Relaxed structures: Fm-3m SrF2(111) on I41/amd Mg2NF(001)

6 cells of SrF2(111) on 5 of Mg2NF(001), with [10-1] along [100]; the film is strained by +1.8% and −2.0% in the plane and +0.3% along its normal. The learned potential PET-MAD placed the film on the substrate, for up to three pairs of terminations. DFT then relaxed up to 6 Å on each side of the interface, with the rest of the substrate held and the rest of the film rigid, and the same atoms of each slab alone.

The interface (112 F, 80 Mg, 40 N and 36 Sr atoms), relaxed in r2SCAN+rVV10:
268
Lattice="4.1561 0 0 0 20.7807 0 0 0 51.84" pbc="T T F"
Mg 2.074 2.078 6.642
Mg 2.074 6.234 6.642
Mg 2.074 10.39 6.642
Mg 2.074 14.546 6.642
Mg 2.074 18.702 6.642
F 4.154 2.078 6.703
F 4.154 6.234 6.703
F 4.154 10.39 6.703
F 4.154 14.546 6.703
F 4.154 18.702 6.703
N 2.074 0 6.972
N 2.074 4.156 6.972
N 2.074 8.312 6.972
N 2.074 12.468 6.972
N 2.074 16.625 6.972
Mg 4.153 -0.002 7.23
Mg 4.153 4.154 7.23
Mg 4.153 8.31 7.23
Mg 4.153 12.466 7.23
Mg 4.153 16.623 7.23
Mg 2.076 -0.001 9.069
Mg 2.076 4.155 9.069
Mg 2.076 8.312 9.069
Mg 2.076 12.468 9.069
Mg 2.076 16.624 9.069
N 4.155 0 9.445
N 4.155 4.156 9.445
N 4.155 8.312 9.445
N 4.155 12.468 9.445
N 4.155 16.624 9.445
F 2.077 2.076 9.502
F 2.077 6.233 9.502
F 2.077 10.389 9.502
F 2.077 14.545 9.502
F 2.077 18.701 9.502
Mg 4.154 2.077 9.834
Mg 4.154 6.234 9.834
Mg 4.154 10.39 9.834
Mg 4.154 14.546 9.834
Mg 4.154 18.702 9.834
Mg 0 0 11.576
Mg 0 4.156 11.576
Mg 0 8.312 11.576
Mg 0 12.468 11.576
Mg 0 16.625 11.576
F 2.078 0 11.945
N 0 2.078 11.945
F 2.078 4.156 11.945
N 0 6.234 11.945
F 2.078 8.312 11.945
N 0 10.39 11.945
F 2.078 12.468 11.945
N 0 14.546 11.945
F 2.078 16.625 11.945
N 0 18.703 11.945
Mg 2.078 2.078 12.314
Mg 2.078 6.234 12.314
Mg 2.078 10.39 12.314
Mg 2.078 14.546 12.314
Mg 2.078 18.703 12.314
Mg 0 2.078 14.073
Mg 0 6.234 14.073
Mg 0 10.39 14.073
Mg 0 14.546 14.073
Mg 0 18.703 14.073
F 0 0 14.441
N 2.078 2.078 14.441
F 0 4.156 14.441
N 2.078 6.234 14.441
F 0 8.312 14.441
N 2.078 10.39 14.441
F 0 12.468 14.441
N 2.078 14.546 14.441
F 0 16.625 14.441
N 2.078 18.703 14.441
Mg 2.078 0 14.81
Mg 2.078 4.156 14.81
Mg 2.078 8.312 14.81
Mg 2.078 12.468 14.81
Mg 2.078 16.625 14.81
Mg 2.078 2.078 16.569
Mg 2.078 6.234 16.569
Mg 2.078 10.39 16.569
Mg 2.078 14.546 16.569
Mg 2.078 18.703 16.569
N 2.078 0 16.938
F 0 2.078 16.938
N 2.078 4.156 16.938
F 0 6.234 16.938
N 2.078 8.312 16.938
F 0 10.39 16.938
N 2.078 12.468 16.938
F 0 14.546 16.938
N 2.078 16.625 16.938
F 0 18.703 16.938
Mg 0 0 17.307
Mg 0 4.156 17.307
Mg 0 8.312 17.307
Mg 0 12.468 17.307
Mg 0 16.625 17.307
Mg 2.078 0 19.066
Mg 2.078 4.156 19.066
Mg 2.078 8.312 19.066
Mg 2.078 12.468 19.066
Mg 2.078 16.625 19.066
N 0 0 19.435
F 2.078 2.078 19.435
N 0 4.156 19.435
F 2.078 6.234 19.435
N 0 8.312 19.435
F 2.078 10.39 19.435
N 0 12.468 19.435
F 2.078 14.546 19.435
N 0 16.625 19.435
F 2.078 18.703 19.435
Mg 0 2.078 19.803
Mg 0 6.234 19.803
Mg 0 10.39 19.803
Mg 0 14.546 19.803
Mg 0 18.703 19.803
Mg 0.001 8.305 21.5
Mg 0.001 4.173 21.622
Mg 0.001 12.462 21.612
Mg 0.001 16.67 21.564
Mg 0.001 20.731 21.568
F 2.079 8.294 21.758
N 0 2.055 21.883
N 0.001 10.342 21.906
N 0.001 14.576 21.915
F 2.079 16.643 21.932
N 0.001 6.282 21.961
F 2.079 20.767 21.955
F 2.079 4.204 22.068
F 2.079 12.429 22.074
N 0.001 18.699 22.05
Mg 2.079 2.02 22.214
Mg 2.079 10.275 22.246
Mg 2.079 6.321 22.324
Mg 2.079 14.635 22.264
Mg 2.079 18.694 22.557
Mg 0 2.096 23.982
F 0 4.195 24.037
F 0.001 12.41 24.015
Mg 0.001 10.326 24.065
Mg 0.001 14.508 24.072
Mg 0.001 6.277 24.157
N 2.078 2.159 24.309
Mg 2.078 12.393 24.25
Mg 2.077 4.179 24.392
N 2.079 10.326 24.36
N 2.079 14.445 24.36
N 2.079 6.259 24.5
Mg 0.002 18.718 24.576
N 2.08 18.72 24.703
F 0.002 0.122 24.851
Mg 2.079 0.182 24.924
F 0.002 8.342 24.988
Mg 2.08 8.328 24.972
F 0.002 16.48 25.093
Mg 2.08 16.455 25.059
F 2.083 0.909 26.831
F 0.008 4.645 26.828
F 2.083 8.311 26.93
F 0.006 11.837 26.906
F 2.082 15.619 26.916
F 0.004 18.58 27.005
Sr 2.084 5.868 27.534
Sr 0.008 2.315 27.617
Sr 2.083 12.951 27.648
Sr 0.006 9.494 27.677
Sr 2.083 19.57 27.815
Sr 0.004 16.376 27.902
F 2.086 3.447 28.422
F 0.006 7.071 28.434
F 2.084 10.613 28.529
F 0.006 14.051 28.535
F 0.005 0.06 28.596
F 2.083 17.395 28.767
F 0.008 2.47 30.135
F 2.085 5.905 30.103
F 0.007 9.407 30.157
F 2.085 12.891 30.158
F 0.006 16.314 30.324
F 2.084 19.776 30.278
Sr 0.006 0.15 31.046
Sr 2.086 3.596 30.986
Sr 0.007 7.053 30.974
Sr 2.085 10.539 31.024
Sr 0.006 13.989 31.053
Sr 2.084 17.467 31.143
F 2.085 1.279 31.875
F 0.007 4.742 31.875
F 2.085 8.206 31.875
F 0.007 11.669 31.875
F 2.085 15.133 31.875
F 0.007 18.596 31.875
F 0.007 0.161 33.539
F 2.085 3.625 33.539
F 0.007 7.088 33.539
F 2.085 10.552 33.539
F 0.007 14.015 33.539
F 2.085 17.478 33.539
Sr 2.085 1.298 34.379
Sr 0.007 4.761 34.379
Sr 2.085 8.225 34.379
Sr 0.007 11.688 34.379
Sr 2.085 15.152 34.379
Sr 0.007 18.615 34.379
F 0.007 2.433 35.218
F 2.085 5.897 35.218
F 0.007 9.36 35.218
F 2.085 12.824 35.218
F 0.007 16.287 35.218
F 2.085 19.751 35.218
F 2.085 1.316 36.882
F 0.007 4.779 36.882
F 2.085 8.243 36.882
F 0.007 11.706 36.882
F 2.085 15.169 36.882
F 0.007 18.633 36.882
Sr 0.007 2.452 37.722
Sr 2.085 5.916 37.722
Sr 0.007 9.379 37.722
Sr 2.085 12.843 37.722
Sr 0.007 16.306 37.722
Sr 2.085 19.77 37.722
F 0.007 0.124 38.561
F 2.085 3.588 38.561
F 0.007 7.051 38.561
F 2.085 10.515 38.561
F 0.007 13.978 38.561
F 2.085 17.442 38.561
F 0.007 2.47 40.225
F 2.085 5.934 40.225
F 0.007 9.397 40.225
F 2.085 12.861 40.225
F 0.007 16.324 40.225
F 2.085 19.787 40.225
Sr 0.004 0.143 41.067
Sr 2.082 3.606 41.067
Sr 0.004 7.069 41.067
Sr 2.082 10.533 41.067
Sr 0.004 13.996 41.067
Sr 2.082 17.46 41.067
F 2.086 1.279 41.911
F 0.008 4.742 41.911
F 2.086 8.206 41.911
F 0.008 11.669 41.911
F 2.086 15.133 41.911
F 0.008 18.596 41.911
F 0.01 0.17 43.545
F 2.088 3.633 43.545
F 0.01 7.097 43.545
F 2.088 10.56 43.545
F 0.01 14.024 43.545
F 2.088 17.487 43.545
Sr 2.087 1.307 44.39
Sr 0.009 4.77 44.39
Sr 2.087 8.233 44.39
Sr 0.009 11.697 44.39
Sr 2.087 15.16 44.39
Sr 0.009 18.624 44.39
F 0.011 2.453 45.211
F 2.089 5.917 45.211
F 0.011 9.38 45.211
F 2.089 12.843 45.211
F 0.011 16.307 45.211
F 2.089 19.77 45.211

The strained slab of Fm-3m SrF2(111) alone (72 F and 36 Sr atoms), relaxed in r2SCAN+rVV10:
108
Lattice="4.1561 0 0 0 20.7807 0 0 0 32" pbc="T T F"
F 2.092 1.285 6.838
F 0.014 4.748 6.839
F 2.091 8.213 6.84
F 0.012 11.677 6.838
F 2.092 15.142 6.838
F 0.012 18.6 6.843
Sr 0.012 2.429 7.662
Sr 2.089 5.894 7.662
Sr 0.011 9.357 7.662
Sr 2.088 12.822 7.66
Sr 0.014 16.285 7.66
Sr 2.089 19.747 7.665
F 0.012 0.102 8.508
F 2.091 3.566 8.507
F 0.012 7.031 8.507
F 2.09 10.495 8.506
F 0.014 13.96 8.506
F 2.09 17.42 8.508
F 0.013 2.461 10.139
F 2.091 5.923 10.139
F 0.011 9.388 10.138
F 2.09 12.851 10.139
F 0.011 16.313 10.139
F 2.091 19.778 10.141
Sr 0.01 0.133 10.987
Sr 2.09 3.596 10.985
Sr 0.011 7.059 10.985
Sr 2.088 10.524 10.985
Sr 0.011 13.987 10.984
Sr 2.088 17.449 10.985
F 2.088 1.27 11.826
F 0.01 4.733 11.826
F 2.088 8.197 11.826
F 0.01 11.66 11.826
F 2.088 15.123 11.826
F 0.01 18.587 11.826
F 0.011 0.152 13.49
F 2.089 3.615 13.49
F 0.011 7.079 13.49
F 2.089 10.542 13.49
F 0.011 14.006 13.49
F 2.089 17.469 13.49
Sr 2.088 1.288 14.33
Sr 0.011 4.752 14.33
Sr 2.088 8.215 14.33
Sr 0.011 11.679 14.33
Sr 2.088 15.142 14.33
Sr 0.011 18.606 14.33
F 0.01 2.424 15.169
F 2.088 5.888 15.169
F 0.01 9.351 15.169
F 2.088 12.814 15.169
F 0.01 16.278 15.169
F 2.088 19.741 15.169
F 2.089 1.306 16.833
F 0.011 4.77 16.833
F 2.089 8.233 16.833
F 0.011 11.697 16.833
F 2.089 15.16 16.833
F 0.011 18.624 16.833
Sr 0.011 2.443 17.673
Sr 2.088 5.906 17.673
Sr 0.011 9.37 17.673
Sr 2.088 12.833 17.673
Sr 0.011 16.297 17.673
Sr 2.088 19.76 17.673
F 0.01 0.115 18.512
F 2.088 3.579 18.512
F 0.01 7.042 18.512
F 2.088 10.505 18.512
F 0.01 13.969 18.512
F 2.088 17.432 18.512
F 0.011 2.461 20.177
F 2.089 5.924 20.177
F 0.011 9.388 20.177
F 2.089 12.851 20.177
F 0.011 16.315 20.177
F 2.089 19.778 20.177
Sr 0.008 0.133 21.018
Sr 2.086 3.597 21.018
Sr 0.008 7.06 21.018
Sr 2.086 10.524 21.018
Sr 0.008 13.987 21.018
Sr 2.086 17.451 21.018
F 2.089 1.27 21.863
F 0.011 4.733 21.863
F 2.089 8.197 21.863
F 0.011 11.66 21.863
F 2.089 15.123 21.863
F 0.011 18.587 21.863
F 0.014 0.161 23.496
F 2.092 3.624 23.496
F 0.014 7.087 23.496
F 2.092 10.551 23.496
F 0.014 14.014 23.496
F 2.092 17.478 23.496
Sr 2.091 1.297 24.341
Sr 0.013 4.761 24.341
Sr 2.091 8.224 24.341
Sr 0.013 11.688 24.341
Sr 2.091 15.151 24.341
Sr 0.013 18.615 24.341
F 0.015 2.444 25.162
F 2.093 5.907 25.162
F 0.015 9.371 25.162
F 2.093 12.834 25.162
F 0.015 16.298 25.162
F 2.093 19.761 25.162
